Relaxed surfaces of YPt7Al2 (I4/mmm)

Miller indices refer to the conventional cell with roughly a = 4.0 Å, c = 20.9 Å. A slab's termination, or an adsorbate's site, needn't be the most stable one. Unless it was free, the lattice is the bulk crystal's, which may come from another functional.

A (118) slab (12 Al, 42 Pt and 6 Y atoms), relaxed in r2SCAN+rVV10:
60
Lattice="5.7343 0 0 2.8672 15.2044 0 0 0 26.5943" pbc="T T F"
Al 2.867 6.562 8.001
Pt 4.412 8.476 8.056
Pt 7.058 8.476 8.056
Y 2.867 10.868 8.473
Pt 5.734 10.899 8.539
Pt 2.867 4.249 8.855
Al 5.735 0.017 9.235
Pt 4.358 13.212 9.231
Pt 7.111 13.212 9.231
Pt 4.281 2.049 9.463
Pt 1.45 2.051 9.464
Al 5.731 4.056 9.513
Pt 1.352 6.189 9.925
Pt 4.38 6.191 9.926
Pt 2.867 8.685 10.449
Y 5.735 8.771 10.53
Pt 4.265 11.122 11.14
Pt 7.204 11.122 11.14
Al 5.734 13.161 11.28
Pt 4.283 15.179 11.336
Pt 7.186 15.179 11.336
Al 2.867 2.005 11.513
Pt 1.415 4.067 11.705
Pt 4.318 4.067 11.707
Y 2.867 6.54 12.393
Pt 5.734 6.6 12.368
Pt 4.294 9.009 13.036
Pt 7.175 9.009 13.036
Al 2.867 11.05 13.205
Pt 4.304 13.074 13.297
Pt 7.165 13.074 13.297
Al 2.867 15.099 13.39
Pt 1.426 1.935 13.558
Pt 4.307 1.935 13.558
Pt 2.867 4.345 14.226
Y 5.735 4.404 14.201
Pt 1.453 6.878 14.889
Pt 4.283 6.877 14.888
Al 5.735 8.939 15.081
Pt 4.283 10.97 15.258
Pt 7.186 10.97 15.258
Al 5.734 12.988 15.314
Pt 4.264 15.027 15.454
Pt 7.204 15.027 15.454
Y 2.867 2.173 16.065
Pt 5.734 2.259 16.145
Pt 1.515 4.755 16.67
Pt 4.222 4.754 16.668
Al 2.87 6.889 17.082
Pt 4.32 8.896 17.131
Pt 7.151 8.894 17.13
Al 2.867 10.927 17.359
Pt 4.357 12.937 17.363
Pt 7.111 12.937 17.363
Pt 5.734 6.695 17.74
Pt 2.867 0.046 18.055
Y 5.734 0.076 18.121
Pt 1.544 2.468 18.539
Pt 4.19 2.468 18.539
Al 5.734 4.383 18.593

A (118) slab (12 Al, 42 Pt and 6 Y atoms), relaxed in r2SCAN+rVV10 with the first 25 atoms held:
60
Lattice="5.7343 0 0 2.8672 15.2044 0 0 0 26.4356" pbc="T T F"
Pt 1.434 2.513 11.256
Pt 4.301 2.513 11.256
Al 5.734 4.552 11.415
Pt 1.434 6.586 11.569
Pt 4.301 6.586 11.569
Al 5.734 8.621 11.723
Pt 4.301 10.659 11.881
Pt 7.168 10.659 11.881
Pt 2.867 13.107 12.51
Y 5.734 13.107 12.51
Pt 1.434 0.35 13.138
Pt 4.301 0.35 13.138
Al 2.867 2.389 13.297
Pt 1.434 4.424 13.451
Pt 4.301 4.424 13.451
Al 2.867 6.458 13.605
Pt 4.301 8.497 13.764
Pt 7.168 8.497 13.764
Y 2.867 10.944 14.392
Pt 5.734 10.944 14.392
Pt 4.301 13.392 15.021
Pt 7.168 13.392 15.021
Al 5.734 0.226 15.18
Pt 1.434 2.261 15.333
Pt 4.301 2.261 15.333
Al 5.734 9.151 7.797
Pt 4.223 11.002 7.808
Pt 7.246 11.002 7.808
Al 5.734 12.964 7.97
Pt 4.205 14.968 8.195
Pt 7.264 14.968 8.195
Y 2.867 2.201 8.621
Pt 5.734 2.213 8.677
Pt 1.374 4.57 9.361
Pt 4.36 4.57 9.361
Al 2.867 6.559 9.469
Pt 4.271 8.606 9.646
Pt 7.197 8.606 9.646
Al 2.867 10.695 9.847
Pt 4.291 12.788 10.03
Pt 7.177 12.788 10.03
Pt 2.867 0.075 10.588
Y 5.734 0.072 10.657
Al 5.734 4.297 15.455
Pt 1.445 6.364 15.624
Pt 4.289 6.364 15.624
Y 5.734 8.813 16.233
Pt 2.867 8.786 16.291
Pt 4.246 11.285 16.91
Pt 7.222 11.285 16.91
Al 5.734 13.337 17.081
Pt 1.395 0.154 17.226
Pt 4.339 0.154 17.226
Al 2.867 2.169 17.411
Pt 1.382 4.235 17.487
Pt 4.352 4.235 17.487
Y 2.867 6.571 18.244
Pt 5.734 6.604 18.164
Pt 4.336 9.001 18.601
Pt 7.132 9.001 18.601

A (116) slab (10 Al, 35 Pt and 5 Y atoms), relaxed in r2SCAN+rVV10:
50
Lattice="5.7343 0 0 0 13.1768 0 0 0 24.533" pbc="T T F"
Pt 1.344 1.202 7.731
Pt 4.39 1.202 7.731
Y 2.867 3.71 7.796
Al 2.867 12.292 7.805
Pt 0 3.733 7.872
Pt 1.391 10.267 7.918
Pt 4.343 10.267 7.918
Al 2.867 8.237 7.994
Pt 1.383 6.177 8.209
Pt 4.351 6.177 8.209
Pt 1.431 12.53 9.845
Pt 4.304 12.53 9.845
Pt 2.867 1.899 10.042
Al 0 10.48 9.955
Y 0 1.909 10.11
Pt 1.444 8.442 10.064
Pt 4.29 8.442 10.064
Al 0 6.43 10.244
Pt 1.462 4.387 10.379
Pt 4.272 4.387 10.379
Pt 1.434 10.727 11.994
Pt 4.3 10.727 11.994
Al 2.867 8.683 12.105
Pt 0 0.076 12.267
Y 2.867 0.076 12.267
Pt 1.425 6.664 12.267
Pt 4.309 6.664 12.267
Al 2.867 4.645 12.428
Pt 1.434 2.601 12.539
Pt 4.3 2.601 12.539
Pt 1.462 8.94 14.154
Pt 4.272 8.94 14.154
Al 0 6.898 14.289
Y 0 11.419 14.423
Pt 1.444 4.886 14.469
Pt 4.29 4.886 14.469
Pt 2.867 11.429 14.491
Al 0 2.848 14.578
Pt 1.431 0.797 14.688
Pt 4.304 0.797 14.688
Pt 1.383 7.151 16.324
Pt 4.351 7.151 16.324
Al 2.867 5.091 16.539
Pt 1.391 3.061 16.615
Pt 4.343 3.061 16.615
Al 2.867 1.036 16.728
Pt 0 9.594 16.661
Y 2.867 9.618 16.737
Pt 1.344 12.126 16.802
Pt 4.39 12.126 16.802

A (001) slab (8 Al, 28 Pt and 4 Y atoms), relaxed in r2SCAN+rVV10 with the first 24 atoms held:
40
Lattice="5.7343 0 0 0 5.7343 0 0 0 35.2643" pbc="T T F"
Pt 1.434 1.434 12.012
Pt 4.301 1.434 12.012
Pt 1.434 4.301 12.012
Pt 4.301 4.301 12.012
Y 0 0 14.093
Pt 2.867 0 14.093
Pt 0 2.867 14.093
Y 2.867 2.867 14.093
Pt 1.434 1.434 16.174
Pt 4.301 1.434 16.174
Pt 1.434 4.301 16.174
Pt 4.301 4.301 16.174
Al 2.867 0 17.632
Al 0 2.867 17.632
Pt 1.434 1.434 19.084
Pt 4.301 1.434 19.084
Pt 1.434 4.301 19.084
Pt 4.301 4.301 19.084
Al 0 0 20.536
Al 2.867 2.867 20.536
Pt 1.434 1.434 21.994
Pt 4.301 1.434 21.994
Pt 1.434 4.301 21.994
Pt 4.301 4.301 21.994
Al 0 0 8.052
Pt 1.526 1.526 9.036
Pt 4.209 1.526 9.036
Pt 1.526 4.209 9.036
Pt 4.209 4.209 9.036
Al 2.867 0 10.499
Al 0 2.867 10.499
Pt 0 0 24.027
Y 2.867 0 24.087
Y 0 2.867 24.087
Pt 2.867 2.867 24.149
Pt 1.335 1.335 26.16
Pt 4.399 1.335 26.16
Pt 1.335 4.399 26.16
Pt 4.399 4.399 26.16
Al 2.867 2.867 27.142
